Relaxed structures from a DFT study of C at the asymmetric 52.2° grain boundary (3 -4 0)/(2 -11 10) (Σ75) in CsCl-type NiAl

They can include metastable forms and reference structures, such as a clean host or a free molecule. Learned potentials proposed many of the starting structures, and made any amorphous part.

A form of the boundary (Al155C8Ni155), relaxed in r2SCAN:
318
Lattice="8.5913 0 -0.0007 -2.8638 14.3188 -0.0033 0.6301 -5.5248 30.5679" pbc="T T T"
Al 0 0 0
Al 2.84 0.004 0.008
Ni -1.437 12.296 0.168
Ni 1.423 12.317 0.177
Ni 4.31 12.29 0.151
Al -0.006 10.306 0.473
Al 2.864 10.315 0.474
Al 5.737 10.305 0.493
Ni 4.285 8.31 0.83
Ni -1.398 8.278 0.86
Ni 1.408 8.293 0.87
Al -0.01 6.284 1.144
Al 2.869 6.297 1.128
Al 5.722 6.302 1.149
Ni 1.423 4.297 1.491
Ni 4.298 4.294 1.485
Ni 7.156 4.297 1.505
Al -0.007 2.301 1.858
Al 2.875 2.294 1.857
Al 5.723 2.292 1.853
Ni 4.301 0.282 2.035
Ni 1.429 0.321 2.117
Ni 7.17 0.31 2.089
Al -0.018 12.62 2.219
Al 2.872 12.613 2.187
Al 5.749 12.612 2.205
Ni 1.42 10.628 2.413
Ni -1.392 10.568 2.451
Ni 4.276 10.594 2.455
Al 2.837 8.618 2.806
Al 5.724 8.596 2.764
Al 0.05 8.586 2.909
Ni 1.434 6.541 3.102
Ni 4.252 6.632 3.111
Ni 7.171 6.572 3.141
Al 2.902 4.573 3.448
Al 0.008 4.571 3.507
Al 5.671 4.595 3.453
Ni 1.428 2.603 3.922
Ni 7.129 2.608 3.926
Ni 4.338 2.601 3.979
Al 2.903 0.617 4.127
Al 5.75 0.605 4.137
Al -0.023 0.616 4.168
Ni 1.445 12.899 4.199
Ni 4.283 12.86 4.166
Ni -1.393 12.95 4.281
Al 2.79 10.811 4.415
Al 5.751 10.91 4.386
Al 0.031 10.864 4.451
Ni -1.562 8.885 4.728
Ni 4.362 8.884 4.772
Al 2.799 7.049 5.03
Al -0.025 6.843 5.14
Al 5.686 6.902 5.069
Ni 7.004 4.886 5.333
Ni 1.62 4.917 5.379
Ni 4.254 4.916 5.611
Al 2.881 2.88 5.903
Al -0.041 3.016 5.959
Al 5.76 2.907 6.092
Ni 0.389 9.045 6.104
Ni 1.426 0.917 6.221
Ni 4.412 0.896 6.225
Ni 4.261 11.08 6.241
Al 2.931 13.141 6.177
Al 5.668 13.126 6.219
Al 2.952 -1.114 6.301
Ni -1.419 11.22 6.308
Ni 7.203 0.937 6.378
Ni 1.483 11.197 6.384
Al 2.789 9.195 6.74
C 2.872 5.588 6.824
Al 5.739 9.164 6.799
Ni 4.161 7.032 7.146
Ni 1.618 7.149 7.121
Ni -0.018 5.203 7.187
Al 6.016 5.456 7.387
Al -0.672 7.615 7.621
C 2.174 2.093 7.673
C 1.815 5.186 7.665
C 5.889 7.536 8.049
Al -0.267 10.231 8.068
Ni 5.568 11.037 8.267
Al 3.116 11.471 8.292
Ni 7.446 -0.781 8.4
Ni 2.767 0.42 8.374
Al 0.265 1.288 8.434
Al 1.323 -1.497 8.453
Al 5.121 -0.048 8.475
Ni 0.833 12.322 8.475
Ni 6.428 1.937 8.711
Al 4.034 2.562 8.671
Ni 1.528 3.587 8.749
Al -0.834 3.926 9.02
Al 3.27 5.297 9.209
Ni 0.828 6.017 9.349
Ni 5.461 4.427 9.416
Al 2.336 8.014 9.453
Ni 4.678 7.179 9.609
Al 6.981 6.479 9.665
Al 6.107 9.167 9.678
Ni -0.064 8.533 9.864
Ni 3.758 9.936 10.015
Al 1.344 10.595 10.136
Ni -1.089 11.168 10.197
Al 5.086 11.999 10.319
Ni 5.558 -1.646 10.374
Al 3.127 -0.995 10.481
Ni 0.727 -0.247 10.454
Al 6.964 0.343 10.574
Ni 4.548 1.011 10.618
Al 2.185 1.67 10.663
Ni -0.153 2.315 10.752
Al 6.04 2.875 11.044
Ni 3.63 3.602 11.021
Al 1.261 4.321 11.131
Ni -1.133 4.871 11.33
Ni 2.72 6.336 11.331
Al 5.075 5.619 11.462
Al 0.345 6.922 11.598
Ni 6.542 7.667 11.688
Al 4.168 8.285 11.75
Ni 1.796 8.931 11.817
Al -0.602 9.624 11.986
Ni 5.605 10.286 12.009
Al 3.193 10.988 12.157
Al 1.249 -1.966 12.315
Ni 0.772 11.676 12.259
Ni 7.435 -1.287 12.429
Al 5.055 -0.627 12.53
Ni 2.667 0.057 12.592
Al 0.3 0.701 12.676
Ni 6.517 1.334 12.845
Al 4.125 2.015 12.884
Ni 1.77 2.686 12.919
Al -0.624 3.307 13.086
Ni 5.568 3.996 13.227
Al 3.17 4.69 13.247
Ni 0.774 5.307 13.376
Al 7.002 6.012 13.486
Ni 4.627 6.685 13.605
Al 2.24 7.319 13.64
Ni -0.142 8.01 13.761
Al 6.049 8.695 13.87
Ni 3.65 9.334 13.931
Al 1.279 10.02 14.034
Ni -1.125 10.716 14.139
Al 5.08 11.354 14.221
Ni 5.549 -2.291 14.335
Al 3.164 -1.593 14.431
Ni 0.766 -0.953 14.51
Al 6.981 -0.291 14.633
Ni 4.602 0.404 14.731
Al 2.215 1.064 14.788
Ni -0.176 1.708 14.892
Al 6.036 2.394 15.017
Ni 3.662 3.074 15.088
Al 1.274 3.711 15.162
Ni 7.473 4.393 15.283
Al 5.081 5.076 15.404
Ni 2.693 5.712 15.478
Al 0.319 6.392 15.55
Ni 6.531 7.078 15.675
Al 4.14 7.723 15.779
Ni 1.753 8.382 15.836
Al -0.626 9.078 15.933
Ni 5.589 9.74 16.057
Al 3.192 10.38 16.135
Ni 0.806 11.077 16.232
Al 1.275 -2.568 16.346
Ni 7.48 -1.93 16.427
Al 5.076 -1.233 16.532
Ni 2.705 -0.547 16.636
Al 0.306 0.091 16.697
Ni 6.497 0.776 16.805
Al 4.115 1.468 16.927
Ni 1.728 2.101 16.962
Al -0.647 2.774 17.081
Ni 5.581 3.479 17.191
Al 3.185 4.097 17.32
Ni 0.787 4.791 17.339
Al 6.979 5.48 17.481
Ni 4.585 6.1 17.648
Al 2.23 6.772 17.683
Ni -0.161 7.452 17.721
Al 6.055 8.085 17.891
Ni 3.688 8.729 17.974
Al 1.3 9.413 18.036
Ni -1.079 10.073 18.137
Ni 5.584 -2.889 18.308
Al 5.106 10.753 18.252
Al 3.163 -2.202 18.409
Ni 0.75 -1.5 18.558
Al 6.957 -0.838 18.58
Ni 4.559 -0.145 18.749
Al 2.187 0.501 18.817
Ni -0.187 1.12 18.879
Al 6.01 1.865 18.969
Al 1.28 3.168 19.105
Ni 3.635 2.451 19.236
Ni 7.488 3.916 19.237
Al 5.095 4.466 19.436
Ni 2.725 5.184 19.546
Al 0.315 5.911 19.522
Ni 6.508 6.471 19.814
Al 4.17 7.117 19.904
Ni 1.807 7.775 19.949
Al -0.608 8.444 19.993
Ni 5.628 9.033 20.113
Al 3.228 9.781 20.086
Al 1.269 -3.213 20.248
Ni 0.797 10.433 20.192
Ni 7.445 -2.381 20.37
Al 5.011 -1.808 20.43
Ni 2.597 -1.149 20.552
Ni 6.42 0.253 20.702
Al 0.248 -0.38 20.888
Al -0.626 2.308 20.902
Ni 1.677 1.608 20.958
Al 4.019 0.772 21.114
Ni 5.527 2.77 21.218
Ni 0.894 4.36 21.151
Al 3.085 3.49 21.357
Al 7.189 4.86 21.547
Ni 4.827 5.199 21.818
Al 2.321 6.225 21.896
Ni -0.073 6.849 21.855
Ni 5.522 -3.535 22.092
Al 6.091 7.498 22.132
Al 1.234 8.834 22.092
Al 5.032 10.284 22.113
Ni 3.588 8.366 22.193
Ni -1.091 9.567 22.166
Al 3.239 -2.684 22.275
Ni 0.787 -2.25 22.3
Al 6.623 -1.444 22.499
C 0.466 1.251 22.518
Al 7.027 1.171 22.945
C 4.54 3.601 22.902
C 4.182 6.693 22.894
Al 0.339 3.33 23.179
Ni 4.737 1.637 23.446
Ni 2.194 1.754 23.42
Ni 6.373 3.583 23.38
C 3.484 3.198 23.743
Al 0.616 -0.377 23.767
Al 3.566 -0.409 23.827
Ni 4.872 -2.411 24.182
Ni -0.848 7.849 24.188
Al 0.687 -4.339 24.347
Ni 7.774 -2.433 24.258
Ni 2.094 -2.294 24.326
Ni 1.943 7.89 24.341
Ni 4.929 7.869 24.346
Al 3.403 9.901 24.265
Al 3.425 -4.355 24.389
Ni 5.966 -0.259 24.462
Al 0.595 5.88 24.475
Al 6.396 5.771 24.608
Al 3.474 5.907 24.663
Ni 2.101 3.871 24.955
Ni -0.649 3.9 25.233
Ni 4.735 3.869 25.187
Al 6.38 1.943 25.426
Al 3.557 1.737 25.536
Al 0.669 1.885 25.498
Ni 1.993 -0.097 25.795
Ni 7.917 -0.098 25.838
Al 6.324 -2.078 26.115
Al 0.604 -2.124 26.181
Al 3.565 -2.025 26.151
Ni 7.749 -4.164 26.285
Ni 2.072 -4.073 26.401
Ni 4.91 -4.112 26.368
Al 0.605 8.181 26.43
Al 3.452 8.17 26.439
Al 6.378 8.17 26.399
Ni -0.774 6.179 26.64
Ni 2.017 6.186 26.587
Ni 4.927 6.183 26.644
Al 0.684 4.191 27.113
Al 3.454 4.214 27.119
Al 6.347 4.215 27.06
Ni -0.816 2.214 27.425
Ni 2.104 2.154 27.455
Ni 4.922 2.246 27.464
Al 6.306 0.2 27.657
Al 0.631 0.191 27.802
Al 3.518 0.169 27.76
Ni 2.079 -1.807 28.111
Ni 7.747 -1.781 28.116
Ni 4.936 -1.842 28.154
Al 6.373 -3.833 28.347
Al 0.606 -3.826 28.362
Al 3.483 -3.827 28.379
Ni 4.926 8.465 28.449
Ni -0.815 8.477 28.477
Ni 2.054 8.505 28.532
Al 0.632 6.494 28.713
Al 3.48 6.492 28.71
Al 6.362 6.485 28.709
Ni -0.801 4.489 29.062
Ni 2.057 4.493 29.082
Ni 4.932 4.489 29.075
Al 0.633 2.485 29.418
Al 3.486 2.49 29.439
Al 6.365 2.502 29.423
Ni 2.07 0.476 29.737
Ni 4.947 0.493 29.697
Ni 7.753 0.509 29.707
Al 0.618 -1.519 30.074
Al 3.491 -1.529 30.092
Al 6.361 -1.52 30.094
Ni 2.045 -3.504 30.416
Ni 4.932 -3.53 30.389
Ni 7.792 -3.509 30.399
Al 3.515 8.783 30.558

A form of the boundary (Al155C8Ni155), relaxed in r2SCAN:
318
Lattice="8.5913 0 0.0037 -2.8638 14.3188 0.0015 0.4878 -5.7599 30.433" pbc="T T T"
Al 0 0 0
Al 2.851 0.008 0.008
Ni -1.429 12.31 0.167
Ni 1.426 12.319 0.176
Ni 4.312 12.294 0.184
Al -0.006 10.311 0.509
Al 2.865 10.311 0.527
Al 5.751 10.306 0.507
Ni -1.419 8.277 0.879
Ni 1.408 8.293 0.872
Ni 4.308 8.312 0.859
Al -0.011 6.281 1.141
Al 2.865 6.301 1.121
Al 5.724 6.299 1.139
Ni 4.293 4.292 1.436
Ni 1.425 4.288 1.452
Ni 7.148 4.281 1.477
Al -0.01 2.299 1.837
Al 2.875 2.293 1.831
Al 5.714 2.286 1.836
Ni 4.303 0.262 2.042
Ni 1.434 0.33 2.089
Ni 7.163 0.293 2.065
Al -0.013 12.615 2.224
Al 2.869 12.588 2.191
Al 5.763 12.615 2.214
Ni -1.411 10.592 2.479
Ni 1.379 10.588 2.484
Ni 4.353 10.577 2.479
Al 2.837 8.616 2.824
Al -0.019 8.584 2.892
Al 5.773 8.598 2.863
Ni 7.147 6.549 3.129
Ni 1.433 6.581 3.104
Ni 4.276 6.638 3.114
Al 2.89 4.585 3.402
Al 5.655 4.592 3.427
Al -0.003 4.561 3.478
Ni 1.432 2.6 3.888
Ni 7.11 2.61 3.901
Ni 4.323 2.61 3.953
Al -0.026 0.631 4.121
Al 2.906 0.613 4.105
Al 5.738 0.615 4.116
Ni 1.448 12.904 4.197
Ni 4.313 12.876 4.152
Ni -1.406 12.966 4.282
Al 2.867 10.863 4.367
Al -0.018 10.907 4.506
Al 5.811 10.875 4.465
Ni 4.307 8.893 4.804
Ni 1.354 8.902 4.919
Al 2.819 6.982 5.046
Al 0.01 6.771 5.073
Al 5.701 6.932 5.087
Ni -1.313 8.853 5.085
Ni 1.611 4.843 5.348
Ni 6.949 4.879 5.325
Ni 4.203 4.928 5.574
Al 2.872 2.855 5.875
Al -0.052 3.015 5.929
Al 5.815 -1.132 6.148
Al 5.733 2.892 6.062
Al 8.542 -1.154 6.182
Ni 1.428 0.884 6.154
Ni 4.271 11.161 6.241
Al 2.943 -1.144 6.283
Ni 4.398 0.89 6.273
Ni 7.212 0.948 6.299
Ni 1.572 11.201 6.269
Ni -1.428 11.21 6.491
C 2.744 5.676 6.774
Al 2.894 9.218 6.828
Al 5.658 9.168 6.829
Ni -0.078 5.21 7.153
Ni 4.044 7.044 7.165
Ni 1.426 7.344 7.169
Al -0.948 7.498 7.347
Al 5.853 5.378 7.363
C 2.13 2.009 7.618
C 1.737 5.24 7.641
Al 0.219 9.781 7.557
C 5.755 7.486 8.056
Ni 7.331 -0.854 8.326
Ni 2.662 0.325 8.337
Ni 5.402 10.964 8.3
Al 2.997 11.451 8.263
Al 1.187 -1.577 8.446
Al 0.194 1.196 8.369
Ni 0.606 12.088 8.373
Al 4.96 -0.223 8.471
Ni 6.326 1.786 8.608
Al 3.97 2.457 8.633
Ni 1.459 3.531 8.594
Al -0.909 3.791 8.913
Al 3.224 5.171 9.169
Ni 0.81 5.889 9.31
Ni 5.408 4.306 9.364
Al 2.342 7.916 9.425
Al 6.968 6.363 9.553
Ni 4.633 7.031 9.607
Ni -0.068 8.39 9.609
Al 6.041 9.054 9.611
Ni 3.683 9.886 9.98
Al 1.231 10.461 10.046
Ni -1.184 11.023 10.076
Ni 5.435 -1.766 10.337
Al 4.99 11.941 10.312
Al 3.033 -1.125 10.401
Ni 0.634 -0.316 10.412
Al 6.868 0.235 10.522
Ni 4.463 0.89 10.579
Al 2.114 1.564 10.61
Ni -0.227 2.216 10.691
Al 5.98 2.755 10.988
Ni 3.586 3.474 10.989
Al 1.213 4.197 11.049
Ni -1.171 4.757 11.234
Ni 2.67 6.214 11.289
Al 5.034 5.487 11.416
Al 0.292 6.838 11.494
Ni 6.483 7.529 11.59
Al 4.113 8.185 11.693
Ni 1.744 8.833 11.732
Al -0.661 9.483 11.842
Ni 5.552 10.178 11.94
Al 3.118 10.888 12.114
Al 1.179 -2.081 12.234
Ni 0.688 11.553 12.175
Ni 7.366 -1.375 12.411
Al 4.976 -0.741 12.483
Ni 2.587 -0.064 12.521
Al 0.226 0.603 12.628
Ni 6.444 1.223 12.802
Al 4.057 1.891 12.837
Ni 1.706 2.581 12.857
Al -0.689 3.204 13.018
Ni 5.501 3.868 13.178
Al 3.112 4.575 13.19
Ni 0.725 5.209 13.278
Al 6.945 5.892 13.405
Ni 4.558 6.564 13.553
Al 2.179 7.219 13.564
Ni -0.209 7.9 13.653
Al 5.991 8.574 13.784
Ni 3.602 9.23 13.879
Al 1.216 9.907 13.949
Ni -1.188 10.593 14.029
Al 5.02 11.25 14.167
Ni 5.488 -2.395 14.292
Al 3.095 -1.711 14.357
Ni 0.704 -1.058 14.454
Al 6.915 -0.394 14.6
Ni 4.534 0.286 14.678
Al 2.148 0.952 14.721
Ni -0.242 1.611 14.837
Al 5.97 2.278 14.976
Ni 3.593 2.955 15.029
Al 1.208 3.611 15.087
Ni -1.181 4.282 15.217
Al 5.021 4.954 15.347
Ni 2.636 5.609 15.405
Al 0.259 6.286 15.458
Ni 6.47 6.954 15.597
Al 4.081 7.613 15.713
Ni 1.695 8.279 15.756
Al -0.686 8.959 15.833
Ni 5.525 9.623 15.98
Al 3.133 10.276 16.077
Ni 0.741 10.96 16.142
Al 1.209 -2.686 16.266
Ni 7.416 -2.028 16.405
Al 5.012 -1.342 16.485
Ni 2.627 -0.665 16.555
Al 0.238 -0.009 16.65
Ni 6.438 0.664 16.781
Al 4.049 1.346 16.869
Ni 1.671 2.001 16.881
Al -0.717 2.673 17.028
Ni 5.504 3.356 17.156
Al 3.117 3.99 17.244
Ni 0.728 4.697 17.256
Al 6.918 5.361 17.416
Ni 4.522 5.984 17.577
Al 2.172 6.673 17.597
Ni -0.215 7.342 17.632
Al 6.003 7.962 17.806
Ni 3.641 8.629 17.913
Al 1.253 9.306 17.951
Ni -1.137 9.94 18.022
Al 5.05 10.646 18.2
Ni 5.54 -2.989 18.258
Al 3.111 -2.323 18.319
Ni 0.677 -1.613 18.494
Al 6.89 -0.919 18.592
Ni 4.484 -0.269 18.701
Al 2.116 0.38 18.741
Ni -0.254 1.035 18.844
Al 5.937 1.727 18.94
Al 1.195 3.078 19.017
Ni 3.559 2.351 19.144
Ni 7.4 3.808 19.199
Al 5.016 4.368 19.385
Ni 2.643 5.09 19.445
Al 0.249 5.809 19.446
Ni 6.456 6.349 19.743
Al 4.115 7.001 19.824
Ni 1.765 7.674 19.855
Al -0.639 8.33 19.912
Ni 5.595 8.881 20.022
Al 3.196 9.69 20.033
Al 1.238 -3.376 20.122
Ni 0.794 10.331 20.097
Ni 7.412 -2.459 20.358
Al 4.997 -1.896 20.388
Ni 2.546 -1.321 20.454
Al 0.187 -0.49 20.822
Ni 6.297 0.175 20.825
Ni 1.596 1.534 20.827
Al -0.739 2.201 20.881
Al 3.886 0.649 21.009
Ni 5.419 2.676 21.124
Ni 0.821 4.259 21.07
Al 3.005 3.394 21.265
Al 7.138 4.773 21.521
Ni 4.77 5.034 21.84
Al 2.259 6.108 21.801
Ni -0.098 6.779 21.826
Al 1.268 8.788 21.963
Al 5.042 10.142 21.988
Ni 5.623 -3.523 22.061
Ni 0.827 -2.399 22.134
Al 6.035 7.369 22.065
Ni 3.567 8.24 22.097
Ni -1.102 9.419 22.108
Al 3.232 -2.886 22.171
C 0.474 1.079 22.377
C 4.492 3.324 22.793
C 4.099 6.555 22.816
Al 6.01 -1.216 22.877
Al 7.177 1.067 23.086
Al 0.376 3.187 23.071
Ni 4.802 1.22 23.265
Ni 2.184 1.521 23.269
Ni 6.306 3.355 23.281
Al 3.334 -0.653 23.606
Al 0.57 -0.603 23.605
C 3.485 2.888 23.66
Ni 7.656 -2.645 23.943
Ni -0.983 7.617 24.135
Ni 1.958 -2.596 24.192
Ni 4.657 -2.636 24.165
Ni 1.831 7.675 24.16
Al 3.286 9.709 24.151
Ni 4.801 7.681 24.28
Al -2.313 9.719 24.252
Al 0.413 9.697 24.286
Al 0.495 5.673 24.372
Al 6.281 5.55 24.505
Al 3.357 5.71 24.558
Ni 2.025 3.637 24.86
Ni -0.721 3.686 25.109
Ni 4.618 3.722 25.086
Ni 7.541 -0.289 25.349
Al 0.528 1.633 25.346
Al 3.409 1.583 25.388
Al 6.218 1.794 25.361
Ni 4.875 -0.338 25.514
Ni 1.922 -0.328 25.63
Al 6.247 -2.342 25.928
Al 0.418 -2.31 25.969
Al 3.362 -2.298 26.067
Ni 7.634 -4.402 26.151
Ni 4.781 -4.34 26.237
Ni 1.916 -4.311 26.282
Al 0.491 7.95 26.318
Al 6.255 7.934 26.313
Al 3.322 7.952 26.328
Ni -0.881 5.955 26.532
Ni 1.906 5.955 26.481
Ni 4.797 5.965 26.546
Al 0.573 3.973 27.007
Al 3.339 3.979 27.032
Al 6.232 4.004 26.956
Ni 1.953 1.927 27.319
Ni -0.918 2.016 27.305
Ni 4.796 1.984 27.33
Al 6.248 -0.019 27.542
Al 3.392 -0.051 27.61
Al 0.455 -0.033 27.571
Ni 4.849 -2.023 27.95
Ni 1.875 -2.013 27.955
Ni 7.639 -2.027 27.955
Al 0.466 -4.05 28.22
Al 6.242 -4.05 28.21
Al 3.36 -4.023 28.243
Ni 4.795 8.235 28.345
Ni -0.934 8.271 28.368
Ni 1.926 8.302 28.392
Al 0.514 6.279 28.597
Al 3.353 6.271 28.603
Al 6.239 6.266 28.597
Ni -0.92 4.284 28.957
Ni 1.935 4.273 28.997
Ni 4.804 4.277 28.982
Al 0.504 2.266 29.295
Al 3.364 2.264 29.313
Al 6.239 2.284 29.293
Ni 1.92 0.253 29.575
Ni 4.82 0.272 29.562
Ni 7.647 0.288 29.555
Al 0.478 -1.742 29.927
Al 3.364 -1.746 29.906
Al 6.235 -1.746 29.925
Ni 4.802 -3.755 30.258
Ni 1.917 -3.729 30.25
Ni 7.657 -3.746 30.266
Al 3.378 8.557 30.426
